Relaxed crystal structures

MgPtO3 (R-3), relaxed in r2SCAN:
{"group": "R-3", "cell": {"a": 5.2, "c": 13.782}, "sites": [["Mg", "6c", 0, 0, 0.36], ["Pt", "6c", 0, 0, 0.1579], ["O", "18f", 0.3084, 0.0085, 0.2478]]}

IrBO3 (R-3c), relaxed in r2SCAN:
{"group": "R-3c", "cell": {"a": 4.686, "c": 14.536}, "sites": [["Ir", "6b", 0, 0, 0], ["B", "6a", 0, 0, 0.25], ["O", "18e", 0.293, 0, 0.25]]}

BePtO3 (R-3c), relaxed in r2SCAN:
{"group": "R-3c", "cell": {"a": 4.809, "c": 14.013}, "sites": [["Pt", "6b", 0, 0, 0], ["Be", "6a", 0, 0, 0.25], ["O", "18e", 0.32, 0, 0.25]]}

MgPtO3 (R3c), relaxed in r2SCAN:
{"group": "R3c", "cell": {"a": 5.149, "c": 13.721}, "sites": [["Mg", "6a", 0, 0, 0.2957], ["Pt", "6a", 0, 0, -0.0016], ["O", "18b", 0.0349, 0.3631, 0.0687]]}

NiPtO3 (R3c), relaxed in r2SCAN:
{"group": "R3c", "cell": {"a": 5.119, "c": 13.698}, "sites": [["Ni", "6a", 0, 0, 0.3], ["Pt", "6a", 0, 0, 0.0003], ["O", "18b", 0.0298, 0.3651, 0.0692]]}

ScIrO3 (R3c), relaxed in r2SCAN:
{"group": "R3c", "cell": {"a": 5.172, "c": 14.565}, "sites": [["Sc", "6a", 0, 0, 0.294], ["Ir", "6a", 0, 0, -0.0128], ["O", "18b", 0.0269, 0.3523, 0.0624]]}

ZnPtO3 (R3c), relaxed in r2SCAN:
{"group": "R3c", "cell": {"a": 5.213, "c": 13.487}, "sites": [["Zn", "6a", 0, 0, 0.291], ["Pt", "6a", 0, 0, 0.0068], ["O", "18b", 0.0389, 0.3612, 0.0774]]}

NiPtO3 (R-3), relaxed in r2SCAN:
{"group": "R-3", "cell": {"a": 5.152, "c": 13.699}, "sites": [["Ni", "6c", 0, 0, 0.3581], ["Pt", "6c", 0, 0, 0.1567], ["O", "18f", 0.3072, 0.0052, 0.2494]]}

NiPtO3 (P21/c), relaxed in r2SCAN:
{"group": "P2_1/n", "cell": {"a": 5.188, "b": 5.297, "c": 7.326, "beta": 89.84}, "sites": [["Pt", "4e", 0.7496, 0.0415, 0.1026], ["Ni", "4e", 0.7473, 0.4817, 0.8869], ["O", "4e", 0.6038, 0.1203, 0.8518], ["O", "4e", 0.6084, 0.3967, 0.157], ["O", "4e", 0.0521, 0.2466, 0.0039]]}

MgPtO3 (P21/c), relaxed in r2SCAN:
{"group": "P2_1/n", "cell": {"a": 5.215, "b": 5.308, "c": 7.442, "beta": 89.94}, "sites": [["Pt", "4e", 0.75, 0.0417, 0.1013], ["Mg", "4e", 0.7489, 0.4771, 0.8819], ["O", "4e", 0.6013, 0.1201, 0.8558], ["O", "4e", 0.6093, 0.3939, 0.1622], ["O", "4e", 0.0518, 0.2428, 0.0078]]}

MgPtO3 (C2/m), relaxed in r2SCAN:
{"group": "C2/m", "cell": {"a": 5.042, "b": 9.335, "c": 4.972, "beta": 107.29}, "sites": [["Pt", "4g", 0, 0.1596, 0], ["Mg", "4h", 0, 0.6488, 0.5], ["O", "4i", 0.2373, 0, 0.2422], ["O", "8j", 0.2475, 0.3073, 0.2445]]}

MgPtO3 (C2/m), relaxed in r2SCAN:
{"group": "C2/m", "cell": {"a": 5.363, "b": 8.958, "c": 5.192, "beta": 111.12}, "sites": [["Pt", "4g", 0, 0.1702, 0], ["Mg", "2b", 0, 0.5, 0], ["Mg", "2c", 0, 0, 0.5], ["O", "4i", 0.2156, 0, 0.2247], ["O", "8j", 0.2516, 0.3384, 0.2145]]}
